Relaxed crystal structures

AuV3O6 (Pm), relaxed in r2SCAN+U:
{"group": "Pm", "cell": {"a": 5.053, "b": 3.041, "c": 15.337, "beta": 94.45}, "sites": [["Au", "1a", 0, 0, 0], ["Au", "1b", 0.4994, 0.5, 0.9998], ["V", "1a", 0.284, 0, 0.7882], ["V", "1a", 0.5001, 0, 0.4899], ["V", "1a", 0.7163, 0, 0.2108], ["V", "1b", 0.2155, 0.5, 0.2019], ["V", "1b", 0.7843, 0.5, 0.7991], ["V", "1b", 0.9983, 0.5, 0.5114], ["O", "1a", 0.0228, 0, 0.135], ["O", "1a", 0.1933, 0, 0.5626], ["O", "1a", 0.4143, 0, 0.262], ["O", "1a", 0.5867, 0, 0.7382], ["O", "1a", 0.811, 0, 0.441], ["O", "1a", 0.9777, 0, 0.8651], ["O", "1b", 0.0994, 0.5, 0.7355], ["O", "1b", 0.3065, 0.5, 0.4385], ["O", "1b", 0.4514, 0.5, 0.8637], ["O", "1b", 0.5467, 0.5, 0.1358], ["O", "1b", 0.6882, 0.5, 0.5605], ["O", "1b", 0.8987, 0.5, 0.2639]]}

AuV3O6 (P21), relaxed in r2SCAN+U:
{"group": "P2_1", "cell": {"a": 2.894, "b": 4.561, "c": 18.963, "beta": 90.96}, "sites": [["Au", "2a", 0.2503, 0, 0.0028], ["V", "2a", 0.2408, 0.2649, 0.3243], ["V", "2a", 0.2543, 0.2682, 0.5582], ["V", "2a", 0.2719, 0.2811, 0.7918], ["O", "2a", 0.2202, 0.539, 0.2496], ["O", "2a", 0.2383, 0.96, 0.3933], ["O", "2a", 0.2495, 0.5553, 0.4886], ["O", "2a", 0.2615, 0.9643, 0.6295], ["O", "2a", 0.2679, 0.5595, 0.7239], ["O", "2a", 0.2685, 0.8952, 0.1558]]}

AuV3O6 (Pmn21), relaxed in r2SCAN+U:
{"group": "Pmn2_1", "cell": {"a": 2.954, "b": 66.957, "c": 4.477}, "sites": [["Au", "2a", 0, 0.4468, 0.3222], ["Au", "2a", 0, 0.4892, 0.2707], ["Au", "2a", 0, 0.5298, 0.2834], ["Au", "2a", 0, 0.5691, 0.324], ["V", "2a", 0, 0.3822, 0.0118], ["V", "2a", 0, 0.3158, 0.004], ["V", "2a", 0, 0.2491, 0.0026], ["V", "2a", 0, 0.1824, 0.0024], ["V", "2a", 0, 0.1157, 0.0026], ["V", "2a", 0, 0.0493, 0.0034], ["V", "2a", 0, 0.9836, 0.0055], ["V", "2a", 0, 0.9176, 0.0073], ["V", "2a", 0, 0.8509, 0.0077], ["V", "2a", 0, 0.7842, 0.0079], ["V", "2a", 0, 0.7175, 0.0088], ["V", "2a", 0, 0.6506, 0.0126], ["O", "2a", 0, 0.3382, 0.312], ["O", "2a", 0, 0.2712, 0.3033], ["O", "2a", 0, 0.2043, 0.3011], ["O", "2a", 0, 0.1376, 0.3006], ["O", "2a", 0, 0.0707, 0.3009], ["O", "2a", 0, 0.0034, 0.3028], ["O", "2a", 0, 0.9359, 0.3027], ["O", "2a", 0, 0.869, 0.3049], ["O", "2a", 0, 0.8022, 0.3057], ["O", "2a", 0, 0.7353, 0.3077], ["O", "2a", 0, 0.6684, 0.3166], ["O", "2a", 0, 0.6004, 0.4229], ["O", "2a", 0, 0.3649, 0.7313], ["O", "2a", 0, 0.298, 0.7108], ["O", "2a", 0, 0.2312, 0.706], ["O", "2a", 0, 0.1644, 0.7052], ["O", "2a", 0, 0.0976, 0.7059], ["O", "2a", 0, 0.0304, 0.7085], ["O", "2a", 0, 0.9628, 0.7083], ["O", "2a", 0, 0.8958, 0.7095], ["O", "2a", 0, 0.829, 0.7098], ["O", "2a", 0, 0.7622, 0.711], ["O", "2a", 0, 0.6953, 0.7168], ["O", "2a", 0, 0.6277, 0.757]]}

AuV3O6 (P2/m), relaxed in r2SCAN+U:
{"group": "P2/m", "cell": {"a": 4.77, "b": 2.881, "c": 9.353, "beta": 95.95}, "sites": [["Au", "1c", 0, 0, 0.5], ["V", "1a", 0, 0, 0], ["V", "2n", 0.5538, 0.5, 0.2225], ["O", "2n", 0.8033, 0.5, 0.0986], ["O", "2m", 0.3028, 0, 0.1568], ["O", "2m", 0.665, 0, 0.3507]]}

AuV3O6 (Cmc21), relaxed in r2SCAN+U:
{"group": "Cmc2_1", "cell": {"a": 2.951, "b": 131.948, "c": 4.53}, "sites": [["Au", "4a", 0, 0.0323, 0.3211], ["Au", "4a", 0, 0.5264, 0.824], ["Au", "4a", 0, 0.5135, 0.3206], ["Au", "4a", 0, 0.0061, 0.8174], ["V", "4a", 0, 0.4427, 0.0121], ["V", "4a", 0, 0.4092, 0.0032], ["V", "4a", 0, 0.3756, 0.0009], ["V", "4a", 0, 0.3419, 0.0003], ["V", "4a", 0, 0.3083, 0.0003], ["V", "4a", 0, 0.2748, 0.0014], ["V", "4a", 0, 0.2418, 0.0041], ["V", "4a", 0, 0.2085, 0.0064], ["V", "4a", 0, 0.1749, 0.0068], ["V", "4a", 0, 0.1412, 0.0073], ["V", "4a", 0, 0.1076, 0.0087], ["V", "4a", 0, 0.0739, 0.0135], ["O", "4a", 0, 0.4203, 0.3173], ["O", "4a", 0, 0.3866, 0.3064], ["O", "4a", 0, 0.3529, 0.3032], ["O", "4a", 0, 0.3193, 0.3023], ["O", "4a", 0, 0.2856, 0.3024], ["O", "4a", 0, 0.2516, 0.3044], ["O", "4a", 0, 0.2176, 0.3035], ["O", "4a", 0, 0.1838, 0.3058], ["O", "4a", 0, 0.1502, 0.3069], ["O", "4a", 0, 0.1165, 0.3096], ["O", "4a", 0, 0.0828, 0.321], ["O", "4a", 0, 0.0486, 0.4285], ["O", "4a", 0, 0.434, 0.7303], ["O", "4a", 0, 0.4003, 0.7093], ["O", "4a", 0, 0.3666, 0.7032], ["O", "4a", 0, 0.333, 0.7017], ["O", "4a", 0, 0.2993, 0.702], ["O", "4a", 0, 0.2654, 0.7044], ["O", "4a", 0, 0.2314, 0.7035], ["O", "4a", 0, 0.1976, 0.7049], ["O", "4a", 0, 0.1639, 0.7055], ["O", "4a", 0, 0.1302, 0.7073], ["O", "4a", 0, 0.0965, 0.7145], ["O", "4a", 0, 0.0624, 0.7563]]}

AuV3O6 (C2/m), relaxed in r2SCAN+U:
{"group": "C2/m", "cell": {"a": 93.692, "b": 2.952, "c": 6.268, "beta": 91.78}, "sites": [["Au", "4i", 0.7195, 0, 1.1272], ["Au", "4i", 0.7198, 0, 0.5863], ["Au", "4i", 0.2401, 0, 0.3664], ["Au", "4i", 0.2395, 0, 0.871], ["V", "4i", 0.0154, 0, 0.2447], ["V", "4i", 0.5189, 0, 0.7476], ["V", "4i", 0.0526, 0, 0.7623], ["V", "4i", 0.5491, 0, 0.2621], ["V", "4i", 0.0833, 0, 0.2766], ["V", "4i", 0.587, 0, 0.7798], ["V", "4i", 0.1208, 0, 0.7948], ["V", "4i", 0.617, 0, 0.2943], ["V", "4i", 0.1511, 0, 0.3202], ["V", "4i", 0.6553, 0, 0.8222], ["V", "4i", 0.1894, 0, 0.8373], ["V", "4i", 0.6846, 0, 0.3353], ["O", "4i", 0.0172, 0, 0.5522], ["O", "4i", 0.0173, 0, 0.9566], ["O", "4i", 0.5302, 0, 0.2616], ["O", "4i", 0.5028, 0, 0.2496], ["O", "4i", 0.0508, 0, 0.0681], ["O", "4i", 0.0508, 0, 0.4722], ["O", "4i", 0.5653, 0, 0.7791], ["O", "4i", 0.5377, 0, 0.7651], ["O", "4i", 0.0853, 0, 0.584], ["O", "4i", 0.0853, 0, 0.9885], ["O", "4i", 0.5982, 0, 0.2933], ["O", "4i", 0.5708, 0, 0.2818], ["O", "4i", 0.1189, 0, 0.0999], ["O", "4i", 0.1188, 0, 0.5038], ["O", "4i", 0.6335, 0, 0.8106], ["O", "4i", 0.6058, 0, 0.7967], ["O", "4i", 0.1536, 0, 0.6178], ["O", "4i", 0.1536, 0, 0.0244], ["O", "4i", 0.6664, 0, 0.3266], ["O", "4i", 0.6387, 0, 0.3143], ["O", "4i", 0.1892, 0, 0.1475], ["O", "4i", 0.1891, 0, 0.5274], ["O", "4i", 0.703, 0, 0.8427], ["O", "4i", 0.6746, 0, 0.8314]]}

AuV3O6 (P21/c), relaxed in r2SCAN+U:
{"group": "P2_1/c", "cell": {"a": 36.532, "b": 4.688, "c": 5.286, "beta": 90.36}, "sites": [["Au", "4e", 0.019, 0.1157, 0.2758], ["Au", "4e", 0.059, 0.6432, 0.3333], ["V", "4e", 0.1532, 0.0157, 0.8983], ["V", "4e", 0.2063, 0.5058, 0.8247], ["V", "4e", 0.2718, 0.5048, 0.5086], ["V", "4e", 0.3372, 0.5045, 0.2064], ["V", "4e", 0.4031, -0.0006, 0.4175], ["V", "4e", 0.4682, 0.5002, 0.6346], ["O", "4e", 0.1102, 0.0943, 0.8647], ["O", "4e", 0.1599, 0.6642, 0.728], ["O", "4e", 0.1806, 0.1916, 0.6038], ["O", "4e", 0.2226, 0.6702, 0.4977], ["O", "4e", 0.2491, 0.1796, 0.3088], ["O", "4e", 0.2882, 0.69, 0.2116], ["O", "4e", 0.3149, 0.1897, 0.0035], ["O", "4e", 0.3535, 0.6907, 0.9222], ["O", "4e", 0.3807, 0.1887, 0.7187], ["O", "4e", 0.4191, 0.6917, 0.6362], ["O", "4e", 0.4468, 0.1907, 0.4372], ["O", "4e", 0.486, 0.6943, 0.3448]]}
